Relaxed structures: P3221 SiO2(10-10) on Fdd2 Au2O3(010)

3 cells of SiO2(10-10) on 4 of Au2O3(010), with [0001] along [101]; the film is strained by +4.5% and −1.4% in the plane and −0.9% along its normal. The learned potential PET-MAD placed the film on the substrate, for up to three pairs of terminations. DFT then relaxed up to 6 Å on each side of the interface, with the rest of the substrate held and the rest of the film rigid, and the same atoms of each slab alone.

The interface (56 Au, 174 O and 45 Si atoms), relaxed in r2SCAN+rVV10:
275
Lattice="1.9234 5.271 0 -13.4638 5.271 0 0 0 56" pbc="T T F"
O -4.677 2.662 6.732
O -0.831 2.662 6.732
O -10.448 7.933 6.732
O -6.601 7.933 6.732
Au -3.284 1.391 7.246
Au -12.901 6.662 7.246
Au -9.054 6.662 7.246
Au -5.207 6.662 7.246
O -11.544 5.267 7.513
O -7.698 5.267 7.513
O -3.851 5.267 7.513
O -0.004 5.267 7.513
Au -8.853 3.848 8.251
Au -5.006 3.848 8.251
Au -1.159 3.848 8.251
Au -10.776 9.119 8.251
O -2.52 2.453 8.873
O -12.137 7.724 8.873
O -8.29 7.724 8.873
O -4.443 7.724 8.873
O -9.161 5.088 9.887
O -5.314 5.088 9.887
O -1.467 5.088 9.887
O -11.084 10.359 9.887
Au -1.972 1.235 10.371
Au -11.588 6.506 10.371
Au -7.742 6.506 10.371
Au -3.895 6.506 10.371
O -4.562 2.629 10.959
O -0.716 2.629 10.959
O -10.333 7.9 10.959
O -6.486 7.9 10.959
Au -9.643 4.037 11.531
Au -5.796 4.037 11.531
Au -1.949 4.037 11.531
Au -11.566 9.308 11.531
O -11.059 5.463 12.007
O -7.212 5.463 12.007
O -3.365 5.463 12.007
O 0.482 5.463 12.007
O -6.25 2.827 13.106
O -2.403 2.827 13.106
O -12.02 8.098 13.106
O -8.173 8.098 13.106
Au -0.983 1.401 13.577
Au -10.6 6.672 13.577
Au -6.753 6.672 13.577
Au -2.907 6.672 13.577
O -13.203 5.271 14.164
O -9.357 5.271 14.164
O -5.51 5.271 14.164
O -1.663 5.271 14.164
Au -6.753 3.87 14.752
Au -2.907 3.87 14.752
Au 0.94 3.87 14.752
Au -8.677 9.141 14.752
O -4.327 2.444 15.223
O -0.48 2.444 15.223
O -10.097 7.715 15.223
O -6.25 7.715 15.223
O -11.059 5.079 16.321
O -7.212 5.079 16.321
O -3.365 5.079 16.321
O 0.482 5.079 16.321
Au -0.022 1.234 16.792
Au -9.639 6.505 16.792
Au -5.792 6.505 16.792
Au -1.945 6.505 16.792
O -6.471 2.635 17.38
O -2.625 2.635 17.38
O -12.242 7.907 17.38
O -8.395 7.907 17.38
Au -7.715 4.037 17.967
Au -3.868 4.037 17.967
Au -0.022 4.037 17.967
Au -9.639 9.307 17.967
O -12.982 5.463 18.438
O -9.135 5.463 18.438
O -5.288 5.463 18.438
O -1.441 5.463 18.438
O -4.327 2.827 19.537
O -0.48 2.827 19.537
O -10.097 8.098 19.537
O -6.25 8.098 19.537
Au -2.907 1.401 20.008
Au -12.524 6.672 20.008
Au -8.677 6.672 20.008
Au -4.83 6.672 20.008
O -11.28 5.271 20.595
O -7.433 5.271 20.595
O -3.586 5.271 20.595
O 0.26 5.271 20.595
Au -8.677 3.87 21.183
Au -4.83 3.87 21.183
Au -0.983 3.87 21.183
Au -10.6 9.141 21.183
O -2.403 2.444 21.654
O -12.02 7.715 21.654
O -8.173 7.715 21.654
O -4.327 7.715 21.654
O -9.135 5.079 22.752
O -5.288 5.079 22.752
O -1.441 5.079 22.752
O -11.059 10.35 22.752
Au -11.581 6.511 23.215
Au -7.715 6.474 23.204
Au -3.874 6.516 23.215
Au -1.937 1.259 23.259
O -4.561 2.646 23.802
O -0.714 2.677 23.823
O -10.368 7.915 23.817
O -6.463 7.863 23.768
Au -9.652 3.968 24.332
Au -5.828 4.026 24.378
Au -1.943 4.081 24.405
Au -11.548 9.337 24.443
O -11.076 5.415 24.809
O -7.255 5.381 24.836
O -3.373 5.515 24.87
O 0.553 5.581 24.963
O -8.269 7.896 25.754
O -6.351 2.824 25.922
O -2.402 2.925 26.002
O -11.938 8.171 26.072
Au -10.641 6.49 26.447
Au -2.946 6.769 26.403
Au -0.913 1.617 26.513
Au -6.859 6.526 26.476
O -9.447 5.001 26.895
O -13.011 5.516 26.919
O -1.694 5.398 26.959
Au -3.049 4.103 27.486
Au -8.616 8.79 27.529
Au -7.051 3.663 27.626
Au 1.205 4.138 27.642
O -5.743 5.168 27.591
O -4.409 2.589 28.033
O -9.929 7.325 28.134
O -6.404 7.545 28.05
O -0.445 2.98 28.188
O -3.646 5.467 28.86
O 1.02 5.377 29.146
O -7.559 4.643 29.242
Si -5.214 5.279 29.304
O -8.372 9.253 29.381
O -11.802 6.193 29.526
Si -4.243 2.513 29.735
O -2.642 2.671 29.744
Si -1.119 3.166 29.728
Si -10.368 6.901 29.689
O -5.182 3.805 30.055
Si -8.933 4.448 30.091
Si 0.188 0.71 30.166
O -1.114 4.622 30.407
O -5.604 6.418 30.378
O -10.46 8.321 30.408
O -9.311 5.992 30.502
O -0.308 2.165 30.657
O -2.564 6.728 30.937
O -8.68 3.399 31.307
Si -1.828 5.431 31.613
O -11.332 10.435 31.56
Si -6.204 7.186 31.686
Si -10.782 8.954 31.839
O -2.946 4.484 32.305
O -7.343 6.236 32.339
O -11.867 7.941 32.417
O -0.723 5.819 32.742
O -5.069 7.429 32.816
O -9.542 9.142 32.852
O -0.762 2.244 33.53
O -5.239 3.993 33.499
O -9.721 5.745 33.491
Si -3.649 4.08 33.709
Si -8.122 5.84 33.7
Si 0.819 2.306 33.753
Si -2.086 1.454 33.976
Si -6.574 3.211 33.976
Si -11.062 4.968 33.976
O -3.185 2.614 34.223
O -7.673 4.371 34.223
O -12.161 6.128 34.223
O 1.2 3.494 34.773
O -3.288 5.251 34.773
O -7.776 7.008 34.773
O 0.088 5.889 35.335
O -4.4 7.646 35.335
O -8.888 9.403 35.335
Si 0.545 4.442 35.907
Si -3.943 6.199 35.907
Si -8.431 7.956 35.907
O -0.714 3.615 36.5
O -5.202 5.372 36.5
O -9.69 7.129 36.5
O 1.625 4.75 37.062
O -2.862 6.507 37.062
O -7.35 8.264 37.062
O -3.002 3.106 37.659
O -7.49 4.863 37.659
O -11.977 6.62 37.659
Si -1.412 3.202 37.895
Si -5.9 4.959 37.895
Si -10.388 6.716 37.895
Si 0.158 0.576 38.161
Si -4.33 2.333 38.161
Si -8.818 4.09 38.161
O -0.941 1.735 38.407
O -5.429 3.492 38.407
O -9.917 5.249 38.407
O -1.044 4.372 38.957
O -5.532 6.129 38.957
O -10.02 7.886 38.957
O -2.156 6.767 39.52
O -6.644 8.524 39.52
O -11.132 10.281 39.52
Si -1.699 5.321 40.091
Si -6.187 7.077 40.091
Si -10.675 8.835 40.091
O -2.958 4.493 40.684
O -7.446 6.25 40.684
O -11.934 8.007 40.684
O -0.619 5.628 41.246
O -5.106 7.385 41.246
O -9.594 9.142 41.246
O -0.758 2.228 41.843
O -5.246 3.985 41.843
O -9.734 5.742 41.843
Si 0.832 2.323 42.079
Si -3.656 4.08 42.079
Si -8.144 5.837 42.079
Si -2.086 1.454 42.345
Si -6.574 3.211 42.345
Si -11.062 4.968 42.345
O -3.185 2.614 42.591
O -7.673 4.371 42.591
O -12.161 6.128 42.591
O 1.2 3.494 43.141
O -3.288 5.251 43.141
O -7.776 7.008 43.141
O 0.089 5.886 43.703
O -4.399 7.643 43.703
O -8.887 9.4 43.703
Si 0.535 4.437 44.273
Si -3.953 6.194 44.273
Si -8.441 7.951 44.273
O -0.722 3.614 44.867
O -5.21 5.371 44.867
O -9.698 7.128 44.867
O 1.592 4.723 45.456
O -2.896 6.48 45.456
O -7.384 8.237 45.456
O -3.02 3.073 45.949
O -7.508 4.83 45.949
O -11.996 6.587 45.949
Si -1.44 3.173 46.24
Si -5.928 4.93 46.24
Si -10.416 6.687 46.24
Si 0.157 0.574 46.521
Si -4.331 2.331 46.521
Si -8.819 4.088 46.521
O -0.941 1.729 46.761
O -5.429 3.486 46.761
O -9.917 5.243 46.761
O -1.187 4.364 47.325
O -5.675 6.121 47.325
O -10.163 7.878 47.325
O -2.087 6.768 47.875
O -6.575 8.525 47.875
O -11.063 10.282 47.875
Si -2.203 5.209 48.259
Si -6.691 6.966 48.259
Si -11.179 8.723 48.259
O -3.178 4.615 49.247
O -7.665 6.372 49.247
O -12.153 8.129 49.247

The strained slab of P3221 SiO2(10-10) alone (90 O and 45 Si atoms), relaxed in r2SCAN+rVV10:
135
Lattice="1.9234 5.271 0 -13.4638 5.271 0 0 0 34.56" pbc="T T F"
O -0.177 1.65 7.505
O -9.175 5.277 7.507
O -3.727 5.998 7.691
O -2.799 1.908 7.803
O -6.642 4.936 7.897
Si -4.401 1.776 8.295
O -4.744 3.38 8.293
Si -5.006 4.995 8.319
Si -1.358 2.328 8.505
Si -8.098 4.401 8.47
Si -13.096 5.91 8.728
O -11.48 5.998 8.761
Si -9.875 6.015 8.839
O -6.131 8.06 8.881
O -11.313 9.586 9.036
O -1.234 3.896 9.074
O -9.631 7.556 9.325
O -0.787 1.328 9.707
O -2.227 6.411 9.744
O -8.957 4.986 9.777
O -5.185 5.682 9.753
Si -10.592 8.611 10.138
Si -6.012 7.008 10.172
Si -1.642 4.995 10.289
O -2.932 4.265 10.899
O -7.346 6.503 10.927
O -11.835 7.894 10.893
O -5.03 7.624 11.263
O -9.664 9.346 11.259
O -0.621 5.524 11.456
O -0.762 2.277 12.111
O -5.253 4.037 12.123
O -9.729 5.791 12.108
Si -8.115 5.862 12.231
Si 0.842 2.32 12.276
Si -3.671 4.066 12.302
Si -2.091 1.457 12.528
Si -6.579 3.214 12.528
Si -11.067 4.971 12.528
O -3.191 2.617 12.775
O -7.679 4.374 12.775
O -12.167 6.131 12.775
O 1.194 3.497 13.325
O -3.294 5.254 13.325
O -7.782 7.011 13.325
O 0.083 5.892 13.887
O -4.405 7.649 13.887
O -8.893 9.406 13.887
Si 0.539 4.445 14.459
Si -3.949 6.202 14.459
Si -8.437 7.959 14.459
O -0.72 3.618 15.052
O -5.208 5.375 15.052
O -9.695 7.132 15.052
O 1.62 4.753 15.614
O -2.868 6.51 15.614
O -7.356 8.267 15.614
O -3.007 3.109 16.211
O -7.495 4.866 16.211
O -11.983 6.623 16.211
Si -1.418 3.205 16.447
Si -5.906 4.962 16.447
Si -10.393 6.719 16.447
Si 0.153 0.579 16.713
Si -4.335 2.336 16.713
Si -8.823 4.093 16.713
O -0.947 1.738 16.959
O -5.435 3.495 16.959
O -9.923 5.252 16.959
O -1.05 4.375 17.509
O -5.538 6.132 17.509
O -10.025 7.889 17.509
O -2.161 6.77 18.072
O -6.649 8.527 18.072
O -11.137 10.284 18.072
Si -1.705 5.324 18.643
Si -6.193 7.081 18.643
Si -10.681 8.838 18.643
O -2.964 4.496 19.236
O -7.452 6.253 19.236
O -11.94 8.01 19.236
O -0.624 5.631 19.798
O -5.112 7.388 19.798
O -9.6 9.145 19.798
O -0.763 2.231 20.395
O -5.251 3.988 20.395
O -9.739 5.745 20.395
Si 0.826 2.326 20.631
Si -3.662 4.083 20.631
Si -8.15 5.84 20.631
Si -2.091 1.457 20.897
Si -6.579 3.214 20.897
Si -11.067 4.971 20.897
O -3.191 2.617 21.143
O -7.679 4.374 21.143
O -12.167 6.131 21.143
O 1.194 3.497 21.694
O -3.294 5.254 21.694
O -7.782 7.011 21.694
O 0.084 5.889 22.255
O -4.404 7.646 22.255
O -8.892 9.403 22.255
Si 0.53 4.44 22.825
Si -3.958 6.197 22.825
Si -8.446 7.954 22.825
O -0.728 3.617 23.419
O -5.216 5.374 23.419
O -9.704 7.131 23.419
O 1.587 4.726 24.009
O -2.901 6.483 24.009
O -7.389 8.24 24.009
O -3.026 3.076 24.501
O -7.514 4.833 24.501
O -12.002 6.59 24.501
Si -1.446 3.176 24.792
Si -5.934 4.933 24.792
Si -10.422 6.69 24.792
Si 0.151 0.577 25.073
Si -4.337 2.334 25.073
Si -8.824 4.091 25.073
O -0.947 1.732 25.313
O -5.434 3.489 25.313
O -9.922 5.246 25.313
O -1.193 4.367 25.877
O -5.681 6.124 25.877
O -10.168 7.881 25.877
O -2.093 6.771 26.427
O -6.581 8.528 26.427
O -11.069 10.285 26.427
Si -2.209 5.212 26.811
Si -6.697 6.969 26.811
Si -11.185 8.726 26.811
O -3.183 4.618 27.799
O -7.671 6.375 27.799
O -12.159 8.132 27.799

The interface (56 Au, 174 O and 45 Si atoms), relaxed in r2SCAN+rVV10:
275
Lattice="1.9234 5.271 0 -13.4638 5.271 0 0 0 56" pbc="T T F"
O -4.677 2.662 6.81
O -0.831 2.662 6.81
O -10.448 7.933 6.81
O -6.601 7.933 6.81
Au -3.284 1.391 7.324
Au -12.901 6.662 7.324
Au -9.054 6.662 7.324
Au -5.207 6.662 7.324
O -11.544 5.267 7.59
O -7.698 5.267 7.59
O -3.851 5.267 7.59
O -0.004 5.267 7.59
Au -8.853 3.848 8.328
Au -5.006 3.848 8.328
Au -1.159 3.848 8.328
Au -10.776 9.119 8.328
O -2.52 2.453 8.95
O -12.137 7.724 8.95
O -8.29 7.724 8.95
O -4.443 7.724 8.95
O -9.161 5.088 9.964
O -5.314 5.088 9.964
O -1.467 5.088 9.964
O -11.084 10.359 9.964
Au -1.972 1.235 10.448
Au -11.588 6.506 10.448
Au -7.742 6.506 10.448
Au -3.895 6.506 10.448
O -4.562 2.629 11.036
O -0.716 2.629 11.036
O -10.333 7.9 11.036
O -6.486 7.9 11.036
Au -9.643 4.037 11.609
Au -5.796 4.037 11.609
Au -1.949 4.037 11.609
Au -11.566 9.308 11.609
O -11.059 5.463 12.085
O -7.212 5.463 12.085
O -3.365 5.463 12.085
O 0.482 5.463 12.085
O -6.25 2.827 13.183
O -2.403 2.827 13.183
O -12.02 8.098 13.183
O -8.173 8.098 13.183
Au -0.983 1.401 13.654
Au -10.6 6.672 13.654
Au -6.753 6.672 13.654
Au -2.907 6.672 13.654
O -13.203 5.271 14.242
O -9.357 5.271 14.242
O -5.51 5.271 14.242
O -1.663 5.271 14.242
Au -6.753 3.87 14.829
Au -2.907 3.87 14.829
Au 0.94 3.87 14.829
Au -8.677 9.141 14.829
O -4.327 2.444 15.3
O -0.48 2.444 15.3
O -10.097 7.715 15.3
O -6.25 7.715 15.3
O -11.059 5.079 16.399
O -7.212 5.079 16.399
O -3.365 5.079 16.399
O 0.482 5.079 16.399
Au -0.022 1.234 16.869
Au -9.639 6.505 16.869
Au -5.792 6.505 16.869
Au -1.945 6.505 16.869
O -6.471 2.635 17.457
O -2.625 2.635 17.457
O -12.242 7.907 17.457
O -8.395 7.907 17.457
Au -7.715 4.037 18.045
Au -3.868 4.037 18.045
Au -0.022 4.037 18.045
Au -9.639 9.307 18.045
O -12.982 5.463 18.515
O -9.135 5.463 18.515
O -5.288 5.463 18.515
O -1.441 5.463 18.515
O -4.327 2.827 19.614
O -0.48 2.827 19.614
O -10.097 8.098 19.614
O -6.25 8.098 19.614
Au -2.907 1.401 20.085
Au -12.524 6.672 20.085
Au -8.677 6.672 20.085
Au -4.83 6.672 20.085
O -11.28 5.271 20.673
O -7.433 5.271 20.673
O -3.586 5.271 20.673
O 0.26 5.271 20.673
Au -8.677 3.87 21.26
Au -4.83 3.87 21.26
Au -0.983 3.87 21.26
Au -10.6 9.141 21.26
O -2.403 2.444 21.731
O -12.02 7.715 21.731
O -8.173 7.715 21.731
O -4.327 7.715 21.731
O -9.135 5.079 22.83
O -5.288 5.079 22.83
O -1.441 5.079 22.83
O -11.059 10.35 22.83
Au -1.969 1.226 23.284
Au -11.549 6.5 23.275
Au -7.705 6.544 23.314
Au -3.86 6.5 23.317
O -10.321 7.926 23.831
O -4.543 2.626 23.878
O -0.743 2.625 23.873
O -6.464 7.936 23.942
Au -11.612 9.29 24.418
Au -5.757 4.036 24.463
Au -1.962 4.024 24.487
Au -9.572 4.107 24.553
O 0.399 5.395 24.882
O -11.026 5.506 24.938
O -7.125 5.552 24.946
O -3.305 5.474 24.989
O -12.179 8.008 25.868
O -6.185 2.793 26.044
O -2.463 2.805 26.025
Au -10.588 6.862 26.349
O -7.876 8.437 26.367
Au -1.118 1.286 26.51
Au -6.631 6.783 26.523
Au -2.898 6.61 26.658
O -5.341 5.325 26.798
O -9.044 5.735 26.752
O -11.521 10.356 27.047
Au 0.697 3.622 27.56
Au -6.364 3.943 27.695
O -1.724 5.249 27.74
O -10.184 8.137 27.807
Au -2.982 3.64 27.886
Au -9.81 4.533 28.024
O -0.653 2.267 28.094
O -6.012 7.671 28.246
O -4.354 2.33 28.261
O 0.197 4.361 29.303
O -5.853 5.059 29.268
Si -9.987 7.633 29.314
Si -1.154 5.195 29.355
O -9.714 6.033 29.384
Si -5.903 6.645 29.562
O -8.833 8.822 29.799
O -2.453 4.431 30.092
O -4.603 7.351 30.219
O -2.643 1.176 30.267
O -11.189 7.913 30.365
O -7.141 6.688 30.631
O -0.004 1.335 30.968
O -4.322 2.954 31.242
Si -10.395 4.341 31.264
O -8.804 4.584 31.302
Si -1.53 1.239 31.461
Si -5.904 2.871 31.48
Si -2.958 3.74 31.525
Si -12.007 7.066 31.475
Si -7.503 5.465 31.664
O -11.209 5.663 31.727
O -6.335 4.378 31.821
O -1.875 2.694 32.123
O 0.191 5.229 32.448
O -8.823 8.473 32.368
O -3.178 4.894 32.604
O -4.426 7.231 32.736
O -12.163 8.042 32.779
O -7.624 6.2 33.087
Si 0.856 4.171 33.499
Si -3.671 6.086 33.558
Si -8.098 7.666 33.562
O -6.87 8.536 34.149
O -11.333 10.217 34.149
O -2.333 6.756 34.152
O -0.193 3.833 34.706
O -4.681 5.59 34.706
O -9.169 7.347 34.706
O -1.977 1.962 35.303
O -6.465 3.719 35.303
O -10.953 5.476 35.303
Si -3.567 1.867 35.539
Si -8.055 3.624 35.539
Si -12.543 5.38 35.539
Si -0.649 2.736 35.805
Si -5.137 4.493 35.805
Si -9.625 6.25 35.805
O 0.45 1.576 36.051
O -4.038 3.333 36.051
O -8.526 5.09 36.051
O -2.012 5.967 36.601
O -6.5 7.724 36.601
O -10.988 9.481 36.601
O -0.9 3.572 37.164
O -5.388 5.329 37.164
O -9.876 7.086 37.164
Si -1.356 5.019 37.735
Si -5.844 6.776 37.735
Si -10.332 8.533 37.735
O -0.098 5.846 38.328
O -4.585 7.603 38.328
O -9.073 9.36 38.328
O -2.437 4.711 38.89
O -6.925 6.468 38.89
O -11.413 8.225 38.89
O 0.267 1.084 39.487
O -4.221 2.841 39.487
O -8.709 4.598 39.487
Si -1.323 0.988 39.723
Si -5.811 2.745 39.723
Si -10.299 4.502 39.723
Si -2.893 3.614 39.989
Si -7.381 5.371 39.989
Si -11.869 7.128 39.989
O -1.794 2.454 40.235
O -6.282 4.212 40.235
O -10.77 5.968 40.235
O 0.232 5.089 40.785
O -4.256 6.846 40.785
O -8.743 8.603 40.785
O -3.144 4.451 41.348
O -7.632 6.208 41.348
O -12.12 7.965 41.348
Si 0.888 4.14 41.919
Si -3.6 5.897 41.919
Si -8.088 7.654 41.919
O -2.341 6.724 42.513
O -6.83 8.482 42.513
O -11.317 10.239 42.513
O -0.193 3.833 43.074
O -4.681 5.59 43.074
O -9.169 7.347 43.074
O -1.977 1.962 43.672
O -6.465 3.719 43.672
O -10.953 5.476 43.672
Si -3.567 1.867 43.907
Si -8.055 3.624 43.907
Si -12.543 5.38 43.907
Si -0.647 2.739 44.173
Si -5.135 4.495 44.173
Si -9.623 6.252 44.173
O 0.449 1.574 44.433
O -4.039 3.331 44.433
O -8.527 5.088 44.433
O -2.036 5.964 44.964
O -6.524 7.721 44.964
O -11.012 9.478 44.964
O -0.873 3.596 45.527
O -5.361 5.353 45.527
O -9.849 7.109 45.527
Si -1.33 5.046 46.096
Si -5.818 6.803 46.096
Si -10.306 8.56 46.096
O -0.17 5.954 46.72
O -4.658 7.711 46.72
O -9.146 9.468 46.72
O -2.447 4.64 47.232
O -6.935 6.397 47.232
O -11.423 8.154 47.232
O 0.158 1.114 47.838
O -4.33 2.871 47.838
O -8.818 4.628 47.838
Si -2.855 3.317 47.979
Si -7.343 5.074 47.979
Si -11.831 6.831 47.979
Si -1.426 0.767 48.254
Si -5.914 2.524 48.254
Si -10.402 4.281 48.254
O -1.853 2.357 48.69
O -6.341 4.114 48.69
O -10.829 5.871 48.69
O 0.197 4.857 49.169
O -4.29 6.614 49.169
O -8.778 8.371 49.169

The strained slab of P3221 SiO2(10-10) alone (90 O and 45 Si atoms), relaxed in r2SCAN+rVV10:
135
Lattice="1.9234 5.271 0 -13.4638 5.271 0 0 0 34.56" pbc="T T F"
O -5.156 5.485 7.038
O -0.418 3.308 7.621
O -9.331 6.854 7.609
Si -5.521 6.443 8.142
Si -0.942 4.526 8.346
Si -9.88 8.052 8.348
O -0.158 5.897 8.651
O -4.651 7.7 8.655
O -9.117 9.435 8.658
O -2.339 4.574 9.152
O -6.752 6.304 9.168
O -11.267 8.075 9.163
O 0.275 1.063 9.833
O -4.234 2.832 9.82
O -8.69 4.586 9.839
Si -1.314 1.001 10.029
Si -5.823 2.747 10.049
Si -10.277 4.525 10.042
Si -2.892 3.568 10.304
Si -7.344 5.33 10.309
Si -11.85 7.085 10.306
O -1.795 2.425 10.623
O -6.276 4.169 10.665
O -10.76 5.94 10.651
O 0.226 5.057 11.053
O -4.259 6.795 11.058
O -8.741 8.567 11.05
O -3.111 4.455 11.633
O -7.591 6.227 11.627
O -12.092 7.982 11.624
Si 0.894 4.138 12.209
Si -3.59 5.885 12.213
Si -8.079 7.65 12.21
O -2.34 6.726 12.807
O -6.832 8.491 12.808
O -11.32 10.246 12.807
O -0.181 3.821 13.369
O -4.669 5.578 13.369
O -9.157 7.335 13.369
O -1.965 1.95 13.966
O -6.453 3.707 13.966
O -10.941 5.464 13.966
Si -3.555 1.855 14.202
Si -8.043 3.611 14.202
Si -12.531 5.368 14.202
Si -0.637 2.724 14.468
Si -5.125 4.481 14.468
Si -9.613 6.238 14.468
O 0.462 1.564 14.714
O -4.026 3.321 14.714
O -8.514 5.078 14.714
O -2 5.955 15.264
O -6.487 7.712 15.264
O -10.976 9.469 15.264
O -0.888 3.56 15.827
O -5.376 5.317 15.827
O -9.864 7.074 15.827
Si -1.344 5.007 16.398
Si -5.832 6.764 16.398
Si -10.32 8.521 16.398
O -0.086 5.834 16.991
O -4.574 7.591 16.991
O -9.062 9.348 16.991
O -2.425 4.699 17.553
O -6.913 6.456 17.553
O -11.401 8.213 17.553
O 0.279 1.072 18.15
O -4.209 2.829 18.15
O -8.697 4.586 18.15
Si -1.311 0.976 18.386
Si -5.799 2.733 18.386
Si -10.287 4.49 18.386
Si -2.881 3.602 18.652
Si -7.369 5.359 18.652
Si -11.857 7.116 18.652
O -1.782 2.442 18.898
O -6.27 4.199 18.898
O -10.758 5.956 18.898
O 0.244 5.077 19.448
O -4.244 6.834 19.448
O -8.732 8.591 19.448
O -3.132 4.439 20.011
O -7.62 6.196 20.011
O -12.108 7.952 20.011
Si 0.9 4.128 20.582
Si -3.588 5.885 20.582
Si -8.076 7.642 20.582
O -2.33 6.712 21.175
O -6.817 8.469 21.175
O -11.305 10.226 21.175
O -0.181 3.821 21.738
O -4.669 5.578 21.738
O -9.157 7.335 21.738
O -1.965 1.95 22.335
O -6.453 3.707 22.335
O -10.941 5.464 22.335
Si -3.555 1.855 22.57
Si -8.043 3.611 22.57
Si -12.531 5.368 22.57
Si -0.635 2.726 22.836
Si -5.123 4.483 22.836
Si -9.611 6.24 22.836
O 0.461 1.562 23.096
O -4.027 3.319 23.096
O -8.515 5.076 23.096
O -2.024 5.952 23.627
O -6.512 7.709 23.627
O -11 9.466 23.627
O -0.861 3.583 24.19
O -5.349 5.34 24.19
O -9.837 7.097 24.19
Si -1.318 5.034 24.759
Si -5.806 6.791 24.759
Si -10.294 8.548 24.759
O -0.158 5.942 25.383
O -4.646 7.699 25.383
O -9.134 9.456 25.383
O -2.435 4.628 25.895
O -6.923 6.385 25.895
O -11.411 8.142 25.895
O 0.17 1.102 26.501
O -4.318 2.859 26.501
O -8.806 4.616 26.501
Si -2.843 3.304 26.642
Si -7.331 5.061 26.642
Si -11.819 6.819 26.642
Si -1.414 0.755 26.917
Si -5.902 2.512 26.917
Si -10.39 4.269 26.917
O -1.841 2.345 27.353
O -6.329 4.102 27.353
O -10.817 5.859 27.353
O 0.209 4.845 27.832
O -4.279 6.602 27.832
O -8.767 8.359 27.832
